Relaxed surfaces of NdNiGa4 (Cmcm)

Miller indices refer to the conventional cell with roughly a = 4.1 Å, b = 15.6 Å, c = 6.5 Å. A slab's termination, or an adsorbate's site, needn't be the most stable one. Unless it was free, the lattice is the bulk crystal's, which may come from another functional.

A (010) slab (16 Ga, 4 Nd and 4 Ni atoms), relaxed in r2SCAN:
24
Lattice="6.5471 0 0 0 8.2558 0 0 0 23.3209" pbc="T T F"
Ga 0.161 8.199 8.14
Ga 3.113 8.199 8.14
Ga 1.637 1.97 8.762
Ga 1.637 6.167 8.862
Nd 4.91 2.023 9.525
Nd 4.91 6.223 9.641
Ga 0.337 4.124 10.65
Ga 2.937 4.124 10.65
Ga 0.351 8.248 10.837
Ga 2.923 8.248 10.837
Ni 1.637 2.096 11.123
Ni 1.637 6.157 11.257
Ni 4.91 4.162 12.063
Ni 4.91 8.224 12.198
Ga 3.624 2.072 12.484
Ga 6.196 2.072 12.484
Ga 3.61 6.195 12.67
Ga 6.21 6.195 12.67
Nd 1.637 4.096 13.68
Nd 1.637 0.041 13.796
Ga 4.91 4.152 14.459
Ga 4.91 0.094 14.559
Ga 3.434 2.12 15.181
Ga 6.386 2.12 15.181

A (010) slab with H added as an adsorbate (16 Ga, 1 H, 4 Nd and 4 Ni atoms), relaxed in r2SCAN with the first 14 atoms held:
25
Lattice="6.5471 0 0 0 8.2558 0 0 0 23.3209" pbc="T T F"
Ga 0.161 8.199 6.89
Ga 3.113 8.199 6.89
Ga 1.637 1.97 7.512
Ga 1.637 6.167 7.612
Nd 4.91 2.023 8.275
Nd 4.91 6.223 8.391
Ga 0.337 4.124 9.4
Ga 2.937 4.124 9.4
Ga 0.351 8.248 9.587
Ga 2.923 8.248 9.587
Ni 1.637 2.096 9.873
Ni 1.637 6.157 10.007
Ni 4.91 4.162 10.813
Ni 4.91 8.224 10.948
Ga 3.628 2.066 11.241
Ga 6.214 2.072 11.268
Ga 3.659 6.19 11.312
Ga 6.219 6.196 11.463
Nd 1.711 4.149 12.415
Nd 1.709 8.23 12.525
H 2.912 6.18 12.901
Ga 5.059 3.974 13.203
Ga 5.045 0.243 13.299
Ga 0.089 2.107 14.016
Ga 3.395 2.119 13.979

A (010) slab with H added as an adsorbate (16 Ga, 1 H, 4 Nd and 4 Ni atoms), relaxed in r2SCAN with the first 14 atoms held:
25
Lattice="6.5471 0 0 0 8.2558 0 0 0 23.3209" pbc="T T F"
Ga 0.161 8.199 6.89
Ga 3.113 8.199 6.89
Ga 1.637 1.97 7.512
Ga 1.637 6.167 7.612
Nd 4.91 2.023 8.275
Nd 4.91 6.223 8.391
Ga 0.337 4.124 9.4
Ga 2.937 4.124 9.4
Ga 0.351 8.248 9.587
Ga 2.923 8.248 9.587
Ni 1.637 2.096 9.873
Ni 1.637 6.157 10.007
Ni 4.91 4.162 10.813
Ni 4.91 8.224 10.948
Ga 3.628 2.069 11.236
Ga 6.192 2.073 11.18
Ga 3.599 6.191 11.4
Ga 6.222 6.189 11.438
Nd 1.652 4.059 12.467
Nd 1.643 0.057 12.558
Ga 4.898 4.293 13.225
Ga 4.888 8.098 13.333
Ga 6.172 2.072 13.755
Ga 3.594 2.069 13.939
H 1.252 2.075 14.151

A (010) slab with H added as an adsorbate (16 Ga, 1 H, 4 Nd and 4 Ni atoms), relaxed in r2SCAN with the first 14 atoms held:
25
Lattice="6.5471 0 0 0 8.2558 0 0 0 23.3209" pbc="T T F"
Ga 0.161 8.199 6.89
Ga 3.113 8.199 6.89
Ga 1.637 1.97 7.512
Ga 1.637 6.167 7.612
Nd 4.91 2.023 8.275
Nd 4.91 6.223 8.391
Ga 0.337 4.124 9.4
Ga 2.937 4.124 9.4
Ga 0.351 8.248 9.587
Ga 2.923 8.248 9.587
Ni 1.637 2.096 9.873
Ni 1.637 6.157 10.007
Ni 4.91 4.162 10.813
Ni 4.91 8.224 10.948
Ga 3.617 2.083 11.19
Ga 6.204 2.083 11.19
Ga 3.612 6.202 11.43
Ga 6.209 6.202 11.43
Nd 1.637 4.088 12.406
Nd 1.637 0.059 12.535
Ga 4.91 4.238 13.19
Ga 4.91 8.179 13.401
Ga 3.513 2.109 13.846
Ga 6.308 2.109 13.846
H 4.91 7.14 14.578
